Relaxed structures: Fm-3m DyH2(111) on Pmmn Cu3Al(001)

9 cells of DyH2(111) on 5 of Cu3Al(001), with [2-31] along [2-10]; the film is strained by +2.7% and −0.5% in the plane and −0.2% along its normal. The learned potential PET-MAD placed the film on the substrate, for up to three pairs of terminations. DFT then relaxed up to 6 Å on each side of the interface, with the rest of the substrate held and the rest of the film rigid, and the same atoms of each slab alone.

The interface (30 Al, 90 Cu, 36 Dy and 72 H atoms), relaxed in r2SCAN+rVV10:
228
Lattice="-8.3503 5.0961 0 -4.1751 -10.1922 0 0 0 38.4" pbc="T T F"
Cu -10.44 -6.362 7.257
Cu -6.265 -6.362 7.257
Cu -10.44 -3.832 7.258
Cu -6.264 -3.832 7.258
Cu -2.089 -3.832 7.258
Cu -10.44 -1.266 7.257
Cu -6.265 -1.266 7.257
Cu -2.09 -1.266 7.257
Cu -6.264 1.264 7.258
Cu -2.089 1.264 7.258
Al -4.176 -7.644 7.78
Al -8.351 -2.547 7.78
Al -4.176 -2.548 7.78
Al -8.351 2.549 7.78
Al -4.176 2.549 7.78
Cu -8.35 -5.098 7.859
Cu -4.175 -5.098 7.859
Cu -8.35 -0.002 7.859
Cu -4.175 -0.002 7.859
Cu 0 -0.002 7.859
Cu -6.263 -7.645 9.415
Al -10.436 -5.096 9.401
Al -6.261 -5.096 9.401
Cu -10.438 -2.549 9.415
Cu -6.263 -2.549 9.415
Cu -2.087 -2.549 9.415
Al -10.436 0 9.401
Al -6.261 0 9.401
Al -2.086 0 9.401
Cu -6.263 2.547 9.415
Cu -4.175 -8.911 10.106
Cu -8.351 -6.378 10.107
Cu -4.176 -6.378 10.107
Cu -8.35 -3.815 10.106
Cu -4.175 -3.815 10.106
Cu -8.351 -1.282 10.107
Cu -4.176 -1.281 10.107
Cu -8.35 1.281 10.106
Cu -4.175 1.281 10.106
Cu -8.351 3.815 10.107
Cu -6.263 -8.916 11.586
Cu -6.263 -6.373 11.585
Cu -10.438 -3.82 11.586
Cu -6.263 -3.82 11.586
Cu -2.087 -3.82 11.586
Cu -10.438 -1.277 11.585
Cu -6.263 -1.277 11.585
Cu -2.088 -1.277 11.585
Cu -6.263 1.276 11.586
Cu -6.263 3.819 11.585
Al -4.175 -7.644 12.328
Cu -8.35 -5.096 12.315
Cu -4.175 -5.096 12.315
Al -8.35 -2.548 12.328
Al -4.175 -2.548 12.328
Cu -8.35 0 12.315
Cu -4.175 0 12.315
Cu 0 0 12.315
Al -8.35 2.548 12.328
Al -4.175 2.548 12.328
Cu -6.263 -7.644 13.793
Al -10.438 -5.096 13.781
Al -6.263 -5.096 13.781
Al -2.088 -5.096 13.781
Cu -10.438 -2.548 13.793
Cu -6.263 -2.548 13.793
Cu -2.088 -2.548 13.793
Al -6.263 0 13.781
Al -2.088 0 13.781
Cu -6.263 2.548 13.793
Cu -4.184 -8.937 14.531
Cu -8.344 -6.38 14.547
Cu -4.166 -6.358 14.527
Cu -8.357 -3.834 14.52
Cu -4.183 -3.818 14.543
Cu -8.338 -1.258 14.535
Cu -8.342 1.269 14.549
Cu -4.176 -1.259 14.572
Cu -4.171 1.258 14.572
Cu -8.36 3.823 14.552
Cu -6.245 -6.373 16.038
Cu -10.454 -3.834 16.032
Cu -6.275 -3.827 16.032
Cu -2.082 -3.832 15.994
Cu -10.414 -1.278 16.033
Cu -6.249 1.255 16.009
Cu -2.097 1.256 16.034
Cu -6.266 3.823 16.019
Cu -6.247 -1.269 16.062
Cu -2.1 -1.267 16.052
Al -4.167 -7.662 16.656
Cu -8.36 -5.097 16.677
Cu -4.156 -5.08 16.699
Al -8.352 -2.561 16.658
Cu -8.324 0.02 16.743
Cu -0.02 -0.017 16.733
Al -4.174 -2.582 16.755
Cu -4.176 0.004 16.825
Al -8.35 2.524 16.754
Al -4.18 2.533 16.77
Cu -2.061 -2.568 18.234
Cu -6.293 2.551 18.206
Cu -6.317 -7.671 18.296
Al -6.261 -5.103 18.324
Al -10.393 -0.018 18.289
Al -10.486 -5.104 18.35
Cu -10.446 -2.573 18.389
Cu -6.216 -2.544 18.352
Al -6.24 0.016 18.391
Al -2.127 0.003 18.426
Cu -4.271 -6.404 18.742
Cu -4.173 -8.872 18.839
Cu -8.261 -3.797 18.824
Cu -8.367 -1.341 18.779
Cu -8.439 -6.288 18.884
Cu -4.147 -1.366 18.922
Cu -8.388 3.81 18.93
Cu -4.053 -3.893 19.028
Cu -8.323 1.265 19.057
Cu -4.218 1.374 19.073
H -3.681 -4.233 20.742
H -8.255 1.348 20.772
H -4.444 1.827 20.764
Dy -6.494 2.68 21.133
Dy -6.934 -6.968 21.197
Dy -3.263 -6.399 21.228
Dy -5.717 -3.537 21.242
Dy -1.931 -2.931 21.157
Dy -4.676 -9.809 21.328
Dy -9.35 -4.143 21.272
Dy -7.934 -0.74 21.321
H -4.949 -7.701 21.418
H -11.02 -5.455 21.437
Dy -4.23 -0.215 21.401
H -2.215 -0.889 21.545
H -7.33 -4.902 21.625
H -9.639 -2.034 21.679
H -5.955 -1.475 21.743
H -8.981 -6.305 22.021
H -5.219 -5.582 22.032
H -9.967 0.119 22.02
H -8.518 3.334 22.044
H -11.334 -3.393 22.083
H -7.668 -2.822 22.076
H -3.926 -2.344 22.085
H -6.258 0.657 22.055
H -2.553 1.176 22.099
H -6.977 -6.954 23.485
H -3.287 -6.399 23.494
H -9.323 -4.149 23.519
H -5.644 -3.567 23.506
H -1.918 -2.989 23.476
H -7.949 -0.734 23.542
H -6.539 2.672 23.463
H -4.682 -9.801 23.561
H -4.23 -0.185 23.598
Dy -9.013 -6.268 24.292
Dy -5.292 -5.652 24.307
Dy -11.323 -3.398 24.335
Dy -7.627 -2.834 24.333
Dy -3.913 -2.294 24.325
Dy -9.958 0.028 24.294
Dy -6.243 0.601 24.309
Dy -2.528 1.151 24.335
Dy -8.546 3.367 24.304
H -4.985 -7.754 24.992
H -11.021 -5.506 24.983
H -7.316 -4.937 24.983
H -3.603 -4.373 24.997
H -9.633 -2.085 24.985
H -5.931 -1.525 24.989
H -2.214 -0.97 24.989
H -8.251 1.292 24.995
H -4.532 1.859 25.005
H -9.022 -6.245 26.504
H -5.311 -5.678 26.504
H -11.341 -3.414 26.504
H -7.63 -2.847 26.504
H -3.919 -2.281 26.504
H -9.95 -0.016 26.504
H -6.239 0.55 26.504
H -2.527 1.116 26.504
H -8.558 3.381 26.504
Dy -5.001 -7.774 27.243
Dy -11.032 -5.51 27.243
Dy -7.321 -4.943 27.243
Dy -3.609 -4.377 27.243
Dy -9.64 -2.112 27.243
Dy -5.929 -1.546 27.243
Dy -2.217 -0.98 27.243
Dy -8.248 1.285 27.243
Dy -4.537 1.851 27.243
H -4.689 -9.866 28.004
H -7.008 -7.035 28.004
H -3.297 -6.469 28.004
H -9.328 -4.204 28.004
H -5.617 -3.638 28.004
H -1.905 -3.071 28.004
H -7.936 -0.806 28.004
H -4.225 -0.24 28.004
H -6.544 2.591 28.004
H -4.993 -7.778 29.54
H -11.024 -5.513 29.54
H -7.312 -4.947 29.54
H -3.601 -4.381 29.54
H -9.632 -2.116 29.54
H -5.921 -1.549 29.54
H -2.209 -0.983 29.54
H -8.24 1.282 29.54
H -4.529 1.848 29.54
Dy -4.681 -9.875 30.196
Dy -7 -7.044 30.196
Dy -3.289 -6.477 30.196
Dy -9.32 -4.212 30.196
Dy -5.608 -3.646 30.196
Dy -1.897 -3.08 30.196
Dy -7.928 -0.815 30.196
Dy -4.217 -0.249 30.196
Dy -6.536 2.582 30.196
H -9.006 -6.294 31.111
H -5.295 -5.728 31.111
H -11.326 -3.463 31.111
H -7.615 -2.897 31.111
H -3.903 -2.331 31.111
H -9.934 -0.066 31.111
H -6.223 0.5 31.111
H -2.512 1.067 31.111
H -8.542 3.332 31.111

The strained slab of Fm-3m DyH2(111) alone (36 Dy and 72 H atoms), relaxed in r2SCAN+rVV10:
108
Lattice="-8.3503 5.0961 0 -4.1751 -10.1922 0 0 0 24" pbc="T T F"
H -4.997 -7.7 6.723
H -11.028 -5.434 6.723
H -7.316 -4.868 6.723
H -3.605 -4.302 6.723
H -9.636 -2.037 6.723
H -5.925 -1.471 6.723
H -2.213 -0.905 6.723
H -8.244 1.36 6.723
H -4.533 1.927 6.723
Dy -4.688 -9.788 7.659
Dy -7.007 -6.957 7.659
Dy -3.296 -6.39 7.659
Dy -9.327 -4.125 7.659
Dy -5.615 -3.559 7.659
Dy -1.904 -2.993 7.659
Dy -7.935 -0.728 7.659
Dy -4.224 -0.162 7.659
Dy -6.543 2.669 7.659
H -9.016 -6.225 8.249
H -5.305 -5.659 8.249
H -11.336 -3.394 8.249
H -7.625 -2.828 8.249
H -3.913 -2.261 8.249
H -9.944 0.003 8.249
H -6.233 0.57 8.249
H -2.522 1.136 8.249
H -8.553 3.401 8.249
H -4.685 -9.803 9.805
H -7.005 -6.972 9.805
H -3.294 -6.405 9.805
H -9.324 -4.141 9.805
H -5.613 -3.574 9.805
H -1.902 -3.008 9.805
H -7.933 -0.743 9.805
H -4.221 -0.177 9.805
H -6.541 2.654 9.805
Dy -9.014 -6.239 10.513
Dy -5.303 -5.673 10.513
Dy -11.333 -3.408 10.513
Dy -7.622 -2.841 10.513
Dy -3.911 -2.275 10.513
Dy -9.942 -0.01 10.513
Dy -6.23 0.556 10.513
Dy -2.519 1.122 10.513
Dy -8.55 3.387 10.513
H -4.993 -7.772 11.279
H -11.024 -5.508 11.279
H -7.313 -4.941 11.279
H -3.602 -4.375 11.279
H -9.632 -2.11 11.279
H -5.921 -1.544 11.279
H -2.21 -0.978 11.279
H -8.241 1.287 11.279
H -4.529 1.853 11.279
H -9.003 -6.244 12.754
H -5.292 -5.678 12.754
H -11.322 -3.413 12.754
H -7.611 -2.847 12.754
H -3.9 -2.281 12.754
H -9.931 -0.016 12.754
H -6.22 0.551 12.754
H -2.508 1.117 12.754
H -8.539 3.382 12.754
Dy -4.982 -7.774 13.493
Dy -11.013 -5.509 13.493
Dy -7.301 -4.943 13.493
Dy -3.59 -4.377 13.493
Dy -9.621 -2.112 13.493
Dy -5.91 -1.545 13.493
Dy -2.199 -0.979 13.493
Dy -8.229 1.286 13.493
Dy -4.518 1.852 13.493
H -4.67 -9.866 14.254
H -6.989 -7.035 14.254
H -3.278 -6.468 14.254
H -9.309 -4.203 14.254
H -5.598 -3.637 14.254
H -1.886 -3.071 14.254
H -7.917 -0.806 14.254
H -4.206 -0.24 14.254
H -6.525 2.591 14.254
H -4.974 -7.778 15.79
H -11.004 -5.513 15.79
H -7.293 -4.946 15.79
H -3.582 -4.38 15.79
H -9.613 -2.115 15.79
H -5.902 -1.549 15.79
H -2.19 -0.983 15.79
H -8.221 1.282 15.79
H -4.51 1.848 15.79
Dy -4.662 -9.874 16.446
Dy -6.981 -7.043 16.446
Dy -3.27 -6.477 16.446
Dy -9.301 -4.212 16.446
Dy -5.589 -3.646 16.446
Dy -1.878 -3.079 16.446
Dy -7.909 -0.815 16.446
Dy -4.198 -0.248 16.446
Dy -6.517 2.583 16.446
H -8.987 -6.294 17.361
H -5.276 -5.728 17.361
H -11.307 -3.463 17.361
H -7.596 -2.897 17.361
H -3.884 -2.33 17.361
H -9.915 -0.065 17.361
H -6.204 0.501 17.361
H -2.493 1.067 17.361
H -8.524 3.332 17.361

The interface (30 Al, 90 Cu, 36 Dy and 72 H atoms), relaxed in r2SCAN+rVV10:
228
Lattice="-8.3503 5.0961 0 -4.1751 -10.1922 0 0 0 38.4" pbc="T T F"
Al -10.438 -5.098 7.211
Al -6.263 -5.098 7.211
Al -2.088 -5.098 7.211
Al -6.263 -0.002 7.211
Al -2.088 -0.002 7.211
Cu -6.261 -7.647 7.257
Cu -10.436 -2.551 7.257
Cu -6.261 -2.551 7.257
Cu -2.086 -2.551 7.257
Cu -6.261 2.546 7.257
Cu -4.175 -8.917 7.857
Cu -8.349 -6.378 7.857
Cu -4.174 -6.378 7.857
Cu -8.35 -3.821 7.857
Cu -4.175 -3.821 7.857
Cu -8.349 -1.282 7.857
Cu -4.174 -1.282 7.857
Cu -8.35 1.275 7.857
Cu -4.175 1.275 7.857
Cu -8.349 3.814 7.857
Cu -6.262 -6.372 9.403
Cu -10.439 -3.823 9.403
Cu -6.264 -3.823 9.403
Cu -2.089 -3.823 9.403
Cu -10.438 -1.275 9.403
Cu -6.262 -1.275 9.403
Cu -2.087 -1.275 9.403
Cu -6.264 1.273 9.403
Cu -2.089 1.273 9.403
Cu -6.262 3.821 9.403
Al -4.176 -7.644 10.112
Cu -8.351 -5.097 10.089
Cu -4.176 -5.097 10.089
Al -8.351 -2.548 10.112
Al -4.176 -2.548 10.112
Cu -8.351 -0.001 10.089
Cu -4.176 -0.001 10.089
Cu 0 -0.001 10.089
Al -8.351 2.548 10.112
Al -4.176 2.548 10.112
Cu -6.263 -7.646 11.594
Al -10.438 -5.096 11.597
Al -6.263 -5.096 11.597
Al -2.088 -5.096 11.597
Cu -10.438 -2.55 11.594
Cu -6.263 -2.55 11.594
Cu -2.087 -2.55 11.594
Al -6.263 0 11.597
Al -2.088 0 11.597
Cu -6.263 2.546 11.594
Cu -4.175 -8.922 12.328
Cu -8.35 -6.366 12.328
Cu -4.175 -6.366 12.328
Cu -8.35 -3.826 12.328
Cu -4.175 -3.826 12.328
Cu -8.35 -1.27 12.328
Cu -4.175 -1.27 12.328
Cu -8.35 1.27 12.328
Cu -4.175 1.27 12.328
Cu -8.35 3.826 12.328
Cu -6.263 -8.914 13.778
Cu -6.263 -6.374 13.778
Cu -10.438 -3.818 13.778
Cu -6.263 -3.818 13.778
Cu -2.088 -3.818 13.778
Cu -10.438 -1.278 13.778
Cu -6.263 -1.278 13.778
Cu -2.088 -1.278 13.778
Cu -6.263 1.278 13.778
Cu -6.263 3.818 13.778
Al -4.176 -7.636 14.51
Cu -12.517 -5.097 14.509
Cu -8.347 -5.087 14.511
Cu -4.181 -5.082 14.533
Al -8.341 -2.545 14.522
Cu -8.361 0.001 14.524
Cu -4.163 -0.012 14.523
Al -8.363 2.53 14.517
Al -4.176 2.535 14.501
Al -4.174 -2.557 14.559
Cu -6.251 -2.558 16.042
Cu -10.424 -2.54 16.03
Al -6.269 -0.003 16.018
Cu -6.272 2.541 16.048
Cu -6.259 -7.647 16.067
Al -10.424 -5.082 16.053
Al -6.26 -5.076 16.066
Al -2.105 -5.077 16.053
Cu -2.106 -2.559 16.068
Al -2.071 -0.004 16.056
Cu -8.347 -6.386 16.626
Cu -8.345 3.798 16.638
Cu -4.149 -8.89 16.663
Cu -4.163 -6.368 16.701
Cu -8.343 -3.787 16.701
Cu -8.353 -1.265 16.723
Cu -8.371 1.248 16.748
Cu -4.162 1.261 16.695
Cu -4.188 -3.822 16.813
Cu -4.183 -1.262 16.754
Cu -6.319 -1.266 18.238
Cu -10.417 -6.366 18.343
Cu -6.186 -6.37 18.321
Cu -10.415 -1.293 18.264
Cu -2.156 -1.286 18.334
Cu -6.285 1.276 18.282
Cu -10.418 -3.845 18.379
Cu -2.111 -3.796 18.433
Cu -2.085 1.249 18.372
Cu -6.249 -3.808 18.451
Cu -8.31 -5.132 18.672
Cu -0.073 -0.023 18.652
Al -8.268 -7.61 18.797
Al -8.31 2.596 18.817
Al -4.127 -7.708 18.904
Cu -4.106 -5.178 18.896
Al -8.377 -2.562 18.927
Cu -4.29 0.072 18.9
Al -4.25 -2.475 18.959
Cu -8.375 -0.006 18.961
H -3.975 -8.168 20.801
H -8.495 -2.628 20.81
H -4.686 -2.166 20.848
Dy -11.95 -5.294 21.235
Dy -10.542 -1.846 21.221
Dy -6.744 -1.325 21.224
Dy -6.051 -7.549 21.257
Dy -8.281 -4.771 21.297
Dy -3.062 -0.746 21.291
Dy -5.562 2.022 21.307
H -9.981 -6.051 21.39
H -6.3 -5.477 21.405
Dy -4.583 -4.238 21.417
H -7.222 0.712 21.399
Dy -9.238 1.449 21.384
H -2.576 -4.919 21.52
H -1.09 -1.519 21.46
H -3.506 1.314 21.684
H -8.005 -6.805 22.113
H -4.266 -6.34 22.123
H -10.273 -3.908 22.053
H -6.58 -3.38 22.097
H -2.885 -2.83 22.142
H -8.826 -0.679 22.1
H -5.125 -0.097 22.082
H -1.367 0.608 22.061
H -7.498 2.81 22.11
H -5.965 -7.571 23.541
H -11.959 -5.3 23.518
H -8.27 -4.74 23.549
H -10.585 -1.903 23.524
H -6.86 -1.334 23.525
H -4.557 -4.195 23.624
H -3.128 -0.757 23.55
H -9.193 1.481 23.607
H -5.486 2.045 23.556
Dy -10.273 -3.981 24.337
Dy -6.564 -3.414 24.349
Dy -5.167 -0.069 24.347
Dy -1.432 0.539 24.35
Dy -7.953 -6.833 24.37
Dy -4.242 -6.297 24.364
Dy -2.859 -2.857 24.373
Dy -8.873 -0.632 24.352
Dy -7.48 2.792 24.37
H -3.923 -8.376 25.037
H -9.961 -6.093 25.026
H -6.255 -5.531 25.032
H -2.54 -4.972 25.033
H -8.572 -2.711 25.035
H -4.861 -2.141 25.048
H -1.142 -1.565 25.03
H -7.173 0.688 25.032
H -3.462 1.254 25.028
H -7.955 -6.853 26.547
H -4.244 -6.287 26.547
H -10.275 -4.022 26.547
H -6.564 -3.456 26.547
H -2.853 -2.89 26.547
H -8.883 -0.625 26.547
H -5.172 -0.058 26.547
H -1.461 0.508 26.547
H -7.492 2.773 26.547
Dy -3.935 -8.383 27.285
Dy -9.965 -6.118 27.285
Dy -6.254 -5.552 27.285
Dy -2.543 -4.986 27.285
Dy -8.573 -2.721 27.285
Dy -4.862 -2.154 27.285
Dy -1.151 -1.588 27.285
Dy -7.182 0.677 27.285
Dy -3.471 1.243 27.285
H -5.942 -7.644 28.047
H -11.973 -5.379 28.047
H -8.261 -4.812 28.047
H -4.55 -4.246 28.047
H -10.581 -1.981 28.047
H -6.87 -1.415 28.047
H -3.158 -0.849 28.047
H -9.189 1.416 28.047
H -5.478 1.982 28.047
H -3.926 -8.386 29.582
H -9.957 -6.122 29.582
H -6.246 -5.555 29.582
H -2.535 -4.989 29.582
H -8.565 -2.724 29.582
H -4.854 -2.158 29.582
H -1.143 -1.592 29.582
H -7.174 0.673 29.582
H -3.462 1.239 29.582
Dy -5.934 -7.652 30.238
Dy -11.964 -5.387 30.238
Dy -8.253 -4.821 30.238
Dy -4.542 -4.255 30.238
Dy -10.573 -1.99 30.238
Dy -6.861 -1.424 30.238
Dy -3.15 -0.857 30.238
Dy -9.181 1.408 30.238
Dy -5.47 1.974 30.238
H -7.94 -6.903 31.154
H -4.229 -6.337 31.154
H -10.259 -4.072 31.154
H -6.548 -3.506 31.154
H -2.837 -2.939 31.154
H -8.868 -0.674 31.154
H -5.157 -0.108 31.154
H -1.445 0.458 31.154
H -7.476 2.723 31.154
